Relaxed surfaces of CoNi3Si4 (P21/m)

Miller indices refer to the conventional cell with roughly a = 5.3 Å, b = 3.2 Å, c = 11.5 Å, beta = 90.1°. A slab's termination, or an adsorbate's site, needn't be the most stable one. Unless it was free, the lattice is the bulk crystal's, which may come from another functional.

A (012) slab with O added as an adsorbate (16 Co, 48 Ni, 1 O and 64 Si atoms), relaxed in r2SCAN with the first 64 atoms held:
129
Lattice="10.2467 0 0 -0.0324 13.0484 0 0 0 24.3821" pbc="T T F"
Si 0.884 8.813 5.932
Si 6.007 8.813 5.932
Si 0.871 2.274 6.032
Si 5.995 2.274 6.032
Si 1.624 5.515 5.988
Si 6.747 5.515 5.988
Si 1.632 12.086 5.994
Si 6.755 12.086 5.994
Co 0.021 0.332 6.69
Co 5.144 0.332 6.69
Ni 2.581 3.589 6.659
Ni 7.704 3.589 6.659
Ni -0.012 6.871 6.666
Ni 5.112 6.871 6.666
Ni 2.544 10.121 6.693
Ni 7.668 10.121 6.693
Ni 2.514 0.949 6.899
Ni 7.638 0.949 6.899
Co 0.076 4.2 6.919
Co 5.199 4.2 6.919
Ni 2.485 7.471 6.895
Ni 7.608 7.471 6.895
Ni 0.046 10.732 6.89
Ni 5.17 10.732 6.89
Si 4.182 2.267 7.592
Si 9.305 2.267 7.592
Si 3.519 5.52 7.556
Si 8.643 5.52 7.556
Si 4.175 8.805 7.571
Si 9.298 8.805 7.571
Si 3.509 12.078 7.599
Si 8.633 12.078 7.599
Si 0.914 0.84 8.649
Si 6.038 0.84 8.649
Si 1.59 4.071 8.626
Si 6.713 4.071 8.626
Si 0.93 7.352 8.645
Si 6.053 7.352 8.645
Si 1.588 10.631 8.663
Si 6.712 10.631 8.663
Co 5.073 11.964 9.34
Co 10.196 11.964 9.34
Ni 2.596 2.144 9.405
Ni 7.719 2.144 9.405
Ni 5.069 5.416 9.38
Ni 10.193 5.416 9.38
Ni 2.59 8.689 9.366
Ni 7.713 8.689 9.366
Co 0.016 2.743 9.638
Co 5.139 2.743 9.638
Ni 2.524 5.977 9.663
Ni 7.647 5.977 9.663
Ni 0.013 9.234 9.683
Ni 5.136 9.234 9.683
Ni 2.517 12.513 9.693
Ni 7.64 12.513 9.693
Si 4.248 0.801 10.466
Si 9.372 0.801 10.466
Si 3.487 4.028 10.455
Si 8.61 4.028 10.455
Si 4.163 7.311 10.462
Si 9.286 7.311 10.462
Si 3.555 10.616 10.473
Si 8.679 10.616 10.473
Si 1.551 2.422 11.409
Si 6.674 2.425 11.41
Si 0.933 5.745 11.423
Si 6.076 5.722 11.404
Si 1.61 9.035 11.443
Si 6.726 9.037 11.431
Si 0.845 12.257 11.428
Si 5.967 12.263 11.419
Ni 7.706 0.533 12.196
Ni 2.579 0.552 12.238
Ni 5.081 3.782 12.193
Ni 10.203 3.806 12.169
Ni 2.558 7.096 12.249
Ni 7.686 7.087 12.221
Co 5.073 10.328 12.233
Co 10.205 10.31 12.272
Co 5.142 1.093 12.53
Ni 2.495 4.325 12.475
Ni 7.61 4.343 12.522
Ni 0.008 7.642 12.498
Ni 5.141 7.653 12.497
Ni 2.504 10.928 12.475
Ni 7.615 10.912 12.482
Co 0.029 1.087 12.554
Si 4.204 5.667 13.08
Si 8.635 2.417 13.223
Si 9.273 5.681 13.2
Si 3.525 2.43 13.3
Si 3.523 9.033 13.326
Si 8.616 8.993 13.275
Si 4.19 12.222 13.262
Si 9.308 12.208 13.25
Si 6.698 0.935 14.284
Si 1.593 1.034 14.345
Si 0.91 4.203 14.271
Si 1.568 7.625 14.335
Si 6.687 7.596 14.336
Si 6.004 10.739 14.324
Si 0.955 10.781 14.325
Si 5.949 4.227 14.402
Ni 2.545 5.665 14.59
Ni 7.696 5.592 14.922
Ni 5.099 2.26 14.975
Ni 10.145 2.331 15.021
Ni 5.094 6.198 15.011
Co 10.127 8.872 14.987
Ni 2.585 12.137 15.03
Ni 7.691 12.084 14.993
Ni 10.224 6.199 15.141
Co 4.956 8.819 15.086
Ni 7.655 2.941 15.165
Co 5.07 12.678 15.24
Co 10.198 12.736 15.2
Ni 2.614 3.032 15.305
Ni 7.641 9.471 15.264
Ni 2.506 9.402 15.366
Si 3.51 1.024 15.902
Si 8.56 0.967 15.879
Si 9.305 4.271 15.899
Si 8.587 7.524 15.87
Si 4.204 10.758 15.902
Si 9.356 10.797 15.853
Si 3.456 7.348 16.02
Si 3.655 4.861 16.299
O 3.446 6.223 17.321

A (012) slab with O added as an adsorbate (16 Co, 48 Ni, 1 O and 64 Si atoms), relaxed in r2SCAN with the first 64 atoms held:
129
Lattice="10.2467 0 0 -0.0324 13.0484 0 0 0 24.3821" pbc="T T F"
Si 0.884 8.813 5.932
Si 6.007 8.813 5.932
Si 0.871 2.274 6.032
Si 5.995 2.274 6.032
Si 1.624 5.515 5.988
Si 6.747 5.515 5.988
Si 1.632 12.086 5.994
Si 6.755 12.086 5.994
Co 0.021 0.332 6.69
Co 5.144 0.332 6.69
Ni 2.581 3.589 6.659
Ni 7.704 3.589 6.659
Ni -0.012 6.871 6.666
Ni 5.112 6.871 6.666
Ni 2.544 10.121 6.693
Ni 7.668 10.121 6.693
Ni 2.514 0.949 6.899
Ni 7.638 0.949 6.899
Co 0.076 4.2 6.919
Co 5.199 4.2 6.919
Ni 2.485 7.471 6.895
Ni 7.608 7.471 6.895
Ni 0.046 10.732 6.89
Ni 5.17 10.732 6.89
Si 4.182 2.267 7.592
Si 9.305 2.267 7.592
Si 3.519 5.52 7.556
Si 8.643 5.52 7.556
Si 4.175 8.805 7.571
Si 9.298 8.805 7.571
Si 3.509 12.078 7.599
Si 8.633 12.078 7.599
Si 0.914 0.84 8.649
Si 6.038 0.84 8.649
Si 1.59 4.071 8.626
Si 6.713 4.071 8.626
Si 0.93 7.352 8.645
Si 6.053 7.352 8.645
Si 1.588 10.631 8.663
Si 6.712 10.631 8.663
Co 5.073 11.964 9.34
Co 10.196 11.964 9.34
Ni 2.596 2.144 9.405
Ni 7.719 2.144 9.405
Ni 5.069 5.416 9.38
Ni 10.193 5.416 9.38
Ni 2.59 8.689 9.366
Ni 7.713 8.689 9.366
Co 0.016 2.743 9.638
Co 5.139 2.743 9.638
Ni 2.524 5.977 9.663
Ni 7.647 5.977 9.663
Ni 0.013 9.234 9.683
Ni 5.136 9.234 9.683
Ni 2.517 12.513 9.693
Ni 7.64 12.513 9.693
Si 4.248 0.801 10.466
Si 9.372 0.801 10.466
Si 3.487 4.028 10.455
Si 8.61 4.028 10.455
Si 4.163 7.311 10.462
Si 9.286 7.311 10.462
Si 3.555 10.616 10.473
Si 8.679 10.616 10.473
Si 1.535 2.43 11.414
Si 6.668 2.434 11.412
Si 0.927 5.736 11.423
Si 6.059 5.729 11.424
Si 1.61 9.026 11.428
Si 6.729 9.024 11.431
Si 0.842 12.25 11.417
Si 5.965 12.25 11.415
Ni 2.572 0.534 12.198
Ni 7.7 0.533 12.186
Ni 5.082 3.81 12.203
Ni 10.201 3.816 12.21
Ni 2.565 7.073 12.228
Ni 7.693 7.076 12.224
Co 5.076 10.307 12.246
Co 10.199 10.308 12.24
Co 0.02 1.081 12.541
Co 5.143 1.086 12.537
Ni 2.495 4.354 12.513
Ni 7.633 4.356 12.52
Ni 0.022 7.643 12.486
Ni 5.145 7.63 12.497
Ni 2.497 10.905 12.477
Ni 7.62 10.906 12.476
Si 3.501 2.416 13.216
Si 8.638 2.412 13.228
Si 4.163 5.686 13.232
Si 9.296 5.703 13.245
Si 4.179 12.21 13.237
Si 9.299 12.209 13.239
Si 3.503 8.98 13.264
Si 8.63 8.986 13.265
Si 1.57 0.972 14.3
Si 6.707 0.974 14.284
Si 0.877 4.228 14.345
Si 6.058 4.242 14.323
Si 1.558 7.531 14.331
Si 6.689 7.516 14.328
Si 0.908 10.777 14.293
Si 6.038 10.776 14.295
Ni 2.602 5.569 14.949
Ni 5.043 2.319 14.98
Ni 10.163 2.309 15.014
Ni 7.751 5.57 14.984
Co 5.016 8.845 14.971
Co 10.134 8.85 14.98
Ni 2.575 12.099 14.985
Ni 7.697 12.098 14.998
Ni 2.543 2.931 15.18
Ni 7.683 2.924 15.183
Ni -0.001 6.156 15.201
Ni 5.101 6.171 15.212
Ni 7.633 9.446 15.236
Ni 2.511 9.458 15.234
Co 5.071 12.715 15.195
Co 10.19 12.704 15.199
Si 8.603 7.495 15.842
Si 4.219 10.775 15.843
Si 3.461 0.97 15.875
Si 8.585 0.971 15.874
Si 4.196 4.236 15.932
Si 3.462 7.518 15.864
Si 9.339 10.772 15.852
Si 9.273 4.212 16.177
O 9.766 4.557 17.602

A (012) slab with O added as an adsorbate (16 Co, 48 Ni, 1 O and 64 Si atoms), relaxed in r2SCAN with the first 64 atoms held:
129
Lattice="10.2467 0 0 -0.0324 13.0484 0 0 0 24.3821" pbc="T T F"
Si 0.884 8.813 5.932
Si 6.007 8.813 5.932
Si 0.871 2.274 6.032
Si 5.995 2.274 6.032
Si 1.624 5.515 5.988
Si 6.747 5.515 5.988
Si 1.632 12.086 5.994
Si 6.755 12.086 5.994
Co 0.021 0.332 6.69
Co 5.144 0.332 6.69
Ni 2.581 3.589 6.659
Ni 7.704 3.589 6.659
Ni -0.012 6.871 6.666
Ni 5.112 6.871 6.666
Ni 2.544 10.121 6.693
Ni 7.668 10.121 6.693
Ni 2.514 0.949 6.899
Ni 7.638 0.949 6.899
Co 0.076 4.2 6.919
Co 5.199 4.2 6.919
Ni 2.485 7.471 6.895
Ni 7.608 7.471 6.895
Ni 0.046 10.732 6.89
Ni 5.17 10.732 6.89
Si 4.182 2.267 7.592
Si 9.305 2.267 7.592
Si 3.519 5.52 7.556
Si 8.643 5.52 7.556
Si 4.175 8.805 7.571
Si 9.298 8.805 7.571
Si 3.509 12.078 7.599
Si 8.633 12.078 7.599
Si 0.914 0.84 8.649
Si 6.038 0.84 8.649
Si 1.59 4.071 8.626
Si 6.713 4.071 8.626
Si 0.93 7.352 8.645
Si 6.053 7.352 8.645
Si 1.588 10.631 8.663
Si 6.712 10.631 8.663
Co 5.073 11.964 9.34
Co 10.196 11.964 9.34
Ni 2.596 2.144 9.405
Ni 7.719 2.144 9.405
Ni 5.069 5.416 9.38
Ni 10.193 5.416 9.38
Ni 2.59 8.689 9.366
Ni 7.713 8.689 9.366
Co 0.016 2.743 9.638
Co 5.139 2.743 9.638
Ni 2.524 5.977 9.663
Ni 7.647 5.977 9.663
Ni 0.013 9.234 9.683
Ni 5.136 9.234 9.683
Ni 2.517 12.513 9.693
Ni 7.64 12.513 9.693
Si 4.248 0.801 10.466
Si 9.372 0.801 10.466
Si 3.487 4.028 10.455
Si 8.61 4.028 10.455
Si 4.163 7.311 10.462
Si 9.286 7.311 10.462
Si 3.555 10.616 10.473
Si 8.679 10.616 10.473
Si 1.533 2.428 11.41
Si 6.654 2.431 11.41
Si 0.925 5.733 11.423
Si 6.041 5.734 11.422
Si 1.596 9.029 11.424
Si 6.719 9.022 11.434
Si 0.835 12.248 11.417
Si 5.958 12.24 11.423
Ni 2.572 0.536 12.191
Ni 7.693 0.537 12.195
Ni 5.074 3.814 12.21
Ni 10.204 3.812 12.21
Ni 2.561 7.076 12.208
Ni 7.686 7.068 12.213
Co 5.07 10.295 12.279
Co 10.196 10.303 12.259
Co 0.016 1.085 12.543
Co 5.14 1.084 12.548
Ni 2.498 4.357 12.511
Ni 7.623 4.361 12.51
Ni 0.027 7.622 12.502
Ni 5.133 7.621 12.499
Ni 2.491 10.92 12.459
Ni 7.618 10.908 12.473
Si 3.5 2.415 13.224
Si 8.623 2.417 13.222
Si 4.138 5.701 13.245
Si 9.283 5.697 13.232
Si 3.468 8.977 13.233
Si 8.617 8.969 13.244
Si 4.171 12.212 13.249
Si 9.297 12.211 13.241
Si 1.583 0.97 14.29
Si 6.702 0.97 14.295
Si 0.928 4.248 14.326
Si 6.045 4.251 14.319
Si 6.683 7.543 14.323
Si 0.922 10.795 14.293
Si 6.044 10.793 14.304
Si 1.623 7.522 14.363
Co 4.988 8.865 14.893
Co 10.144 8.852 14.92
Ni 5.045 2.323 15.005
Ni 10.169 2.323 14.993
Ni 2.607 5.573 14.993
Ni 7.73 5.592 14.974
Ni 2.581 12.105 15.001
Ni 7.707 12.102 14.999
Ni 2.546 2.917 15.198
Ni 7.672 2.932 15.195
Ni 5.092 6.199 15.193
Ni 10.23 6.192 15.196
Ni 2.501 9.45 15.183
Ni 7.64 9.463 15.218
Co 5.072 12.714 15.207
Co 10.196 12.719 15.2
Si 4.211 10.74 15.825
Si 9.355 10.765 15.841
Si 3.463 0.961 15.894
Si 8.587 0.967 15.888
Si 4.194 4.265 15.908
Si 9.329 4.254 15.933
Si 8.603 7.545 15.869
Si 3.548 7.564 16.168
O 3.08 7.626 17.636

A (012) slab (16 Co, 48 Ni and 64 Si atoms), relaxed in r2SCAN with the first 64 atoms held:
128
Lattice="10.2467 0 0 -0.0324 13.0484 0 0 0 24.3821" pbc="T T F"
Si 0.884 8.813 5.932
Si 6.007 8.813 5.932
Si 0.871 2.274 6.032
Si 5.995 2.274 6.032
Si 1.624 5.515 5.988
Si 6.747 5.515 5.988
Si 1.632 12.086 5.994
Si 6.755 12.086 5.994
Co 0.021 0.332 6.69
Co 5.144 0.332 6.69
Ni 2.581 3.589 6.659
Ni 7.704 3.589 6.659
Ni -0.012 6.871 6.666
Ni 5.112 6.871 6.666
Ni 2.544 10.121 6.693
Ni 7.668 10.121 6.693
Ni 2.514 0.949 6.899
Ni 7.638 0.949 6.899
Co 0.076 4.2 6.919
Co 5.199 4.2 6.919
Ni 2.485 7.471 6.895
Ni 7.608 7.471 6.895
Ni 0.046 10.732 6.89
Ni 5.17 10.732 6.89
Si 4.182 2.267 7.592
Si 9.305 2.267 7.592
Si 3.519 5.52 7.556
Si 8.643 5.52 7.556
Si 4.175 8.805 7.571
Si 9.298 8.805 7.571
Si 3.509 12.078 7.599
Si 8.633 12.078 7.599
Si 0.914 0.84 8.649
Si 6.038 0.84 8.649
Si 1.59 4.071 8.626
Si 6.713 4.071 8.626
Si 0.93 7.352 8.645
Si 6.053 7.352 8.645
Si 1.588 10.631 8.663
Si 6.712 10.631 8.663
Co 5.073 11.964 9.34
Co 10.196 11.964 9.34
Ni 2.596 2.144 9.405
Ni 7.719 2.144 9.405
Ni 5.069 5.416 9.38
Ni 10.193 5.416 9.38
Ni 2.59 8.689 9.366
Ni 7.713 8.689 9.366
Co 0.016 2.743 9.638
Co 5.139 2.743 9.638
Ni 2.524 5.977 9.663
Ni 7.647 5.977 9.663
Ni 0.013 9.234 9.683
Ni 5.136 9.234 9.683
Ni 2.517 12.513 9.693
Ni 7.64 12.513 9.693
Si 4.248 0.801 10.466
Si 9.372 0.801 10.466
Si 3.487 4.028 10.455
Si 8.61 4.028 10.455
Si 4.163 7.311 10.462
Si 9.286 7.311 10.462
Si 3.555 10.616 10.473
Si 8.679 10.616 10.473
Si 1.535 2.432 11.409
Si 6.658 2.432 11.409
Si 0.928 5.738 11.422
Si 6.051 5.738 11.422
Si 1.605 9.026 11.43
Si 6.728 9.026 11.429
Si 0.841 12.249 11.417
Si 5.965 12.25 11.416
Ni 2.573 0.536 12.191
Ni 7.697 0.537 12.191
Ni 5.078 3.817 12.202
Ni 10.201 3.817 12.203
Ni 2.567 7.075 12.222
Ni 7.689 7.074 12.22
Co 5.074 10.307 12.243
Co 10.198 10.305 12.248
Co 0.017 1.087 12.543
Co 5.141 1.088 12.543
Ni 2.502 4.361 12.515
Ni 7.625 4.362 12.514
Ni 0.021 7.632 12.5
Ni 5.144 7.632 12.501
Ni 2.496 10.908 12.477
Ni 7.619 10.908 12.476
Si 3.501 2.418 13.221
Si 8.625 2.418 13.222
Si 4.16 5.698 13.244
Si 9.283 5.699 13.243
Si 4.177 12.211 13.235
Si 9.3 12.21 13.236
Si 3.502 8.982 13.26
Si 8.623 8.98 13.257
Si 1.581 0.972 14.285
Si 6.704 0.971 14.284
Si 0.916 4.243 14.316
Si 6.041 4.242 14.314
Si 1.572 7.53 14.331
Si 6.695 7.53 14.33
Si 0.911 10.783 14.292
Si 6.032 10.782 14.29
Ni 5.045 2.317 14.993
Ni 10.168 2.318 14.996
Ni 2.606 5.578 14.989
Ni 7.729 5.579 14.989
Co 5.015 8.85 14.966
Co 10.137 8.851 14.96
Ni 2.577 12.101 14.984
Ni 7.7 12.1 14.983
Ni 2.548 2.928 15.194
Ni 7.671 2.928 15.196
Ni 5.104 6.177 15.221
Ni 10.226 6.179 15.221
Ni 2.511 9.46 15.228
Ni 7.633 9.461 15.225
Co 5.07 12.717 15.194
Co 10.193 12.718 15.195
Si 3.46 0.963 15.889
Si 8.582 0.962 15.889
Si 3.468 7.533 15.9
Si 8.592 7.537 15.899
Si 4.221 10.776 15.853
Si 9.344 10.776 15.852
Si 4.21 4.235 15.955
Si 9.331 4.237 15.956

A (012) slab with O2H added as an adsorbate (16 Co, 1 H, 48 Ni, 2 O and 64 Si atoms), relaxed in r2SCAN with the first 64 atoms held:
131
Lattice="10.2467 0 0 -0.0324 13.0484 0 0 0 24.3821" pbc="T T F"
Si 0.884 8.813 5.932
Si 6.007 8.813 5.932
Si 0.871 2.274 6.032
Si 5.995 2.274 6.032
Si 1.624 5.515 5.988
Si 6.747 5.515 5.988
Si 1.632 12.086 5.994
Si 6.755 12.086 5.994
Co 0.021 0.332 6.69
Co 5.144 0.332 6.69
Ni 2.581 3.589 6.659
Ni 7.704 3.589 6.659
Ni -0.012 6.871 6.666
Ni 5.112 6.871 6.666
Ni 2.544 10.121 6.693
Ni 7.668 10.121 6.693
Ni 2.514 0.949 6.899
Ni 7.638 0.949 6.899
Co 0.076 4.2 6.919
Co 5.199 4.2 6.919
Ni 2.485 7.471 6.895
Ni 7.608 7.471 6.895
Ni 0.046 10.732 6.89
Ni 5.17 10.732 6.89
Si 4.182 2.267 7.592
Si 9.305 2.267 7.592
Si 3.519 5.52 7.556
Si 8.643 5.52 7.556
Si 4.175 8.805 7.571
Si 9.298 8.805 7.571
Si 3.509 12.078 7.599
Si 8.633 12.078 7.599
Si 0.914 0.84 8.649
Si 6.038 0.84 8.649
Si 1.59 4.071 8.626
Si 6.713 4.071 8.626
Si 0.93 7.352 8.645
Si 6.053 7.352 8.645
Si 1.588 10.631 8.663
Si 6.712 10.631 8.663
Co 5.073 11.964 9.34
Co 10.196 11.964 9.34
Ni 2.596 2.144 9.405
Ni 7.719 2.144 9.405
Ni 5.069 5.416 9.38
Ni 10.193 5.416 9.38
Ni 2.59 8.689 9.366
Ni 7.713 8.689 9.366
Co 0.016 2.743 9.638
Co 5.139 2.743 9.638
Ni 2.524 5.977 9.663
Ni 7.647 5.977 9.663
Ni 0.013 9.234 9.683
Ni 5.136 9.234 9.683
Ni 2.517 12.513 9.693
Ni 7.64 12.513 9.693
Si 4.248 0.801 10.466
Si 9.372 0.801 10.466
Si 3.487 4.028 10.455
Si 8.61 4.028 10.455
Si 4.163 7.311 10.462
Si 9.286 7.311 10.462
Si 3.555 10.616 10.473
Si 8.679 10.616 10.473
Si 1.534 2.43 11.41
Si 6.659 2.431 11.407
Si 0.926 5.736 11.423
Si 6.049 5.739 11.42
Si 1.598 9.026 11.424
Si 6.726 9.024 11.434
Si 5.963 12.242 11.419
Si 0.839 12.252 11.416
Ni 2.574 0.535 12.193
Ni 7.695 0.537 12.191
Ni 5.078 3.813 12.196
Ni 10.201 3.816 12.205
Ni 2.562 7.074 12.227
Ni 7.689 7.074 12.221
Co 10.196 10.308 12.244
Co 5.074 10.296 12.271
Co 0.016 1.088 12.543
Co 5.143 1.085 12.545
Ni 2.498 4.357 12.515
Ni 7.625 4.362 12.512
Ni 0.022 7.628 12.501
Ni 5.141 7.626 12.5
Ni 2.494 10.914 12.469
Ni 7.619 10.907 12.476
Si 3.504 2.415 13.222
Si 8.623 2.417 13.222
Si 4.156 5.692 13.233
Si 9.281 5.701 13.244
Si 3.483 8.981 13.233
Si 4.177 12.213 13.24
Si 9.297 12.212 13.239
Si 8.626 8.979 13.26
Si 1.579 0.971 14.287
Si 6.706 0.969 14.29
Si 0.915 4.245 14.32
Si 6.04 4.244 14.311
Si 6.685 7.541 14.332
Si 0.903 10.787 14.287
Si 6.044 10.788 14.3
Si 1.591 7.519 14.351
Co 4.988 8.862 14.935
Ni 5.047 2.32 15.006
Ni 10.167 2.32 14.995
Ni 2.609 5.569 14.972
Ni 7.724 5.586 14.981
Co 10.143 8.846 14.962
Ni 2.579 12.097 14.979
Ni 7.706 12.099 14.997
Ni 2.548 2.925 15.192
Ni 7.67 2.93 15.195
Ni 5.094 6.183 15.207
Ni 10.223 6.184 15.223
Ni 2.506 9.455 15.189
Ni 7.637 9.46 15.228
Co 5.072 12.716 15.2
Co 10.195 12.716 15.199
Si 4.22 10.758 15.836
Si 3.458 0.96 15.886
Si 8.585 0.964 15.891
Si 4.202 4.256 15.931
Si 8.589 7.538 15.907
Si 9.351 10.768 15.861
Si 9.326 4.245 15.953
Si 3.498 7.529 16
O 3.001 7.473 17.609
H 1.3 8.331 17.635
O 2.189 8.674 17.841
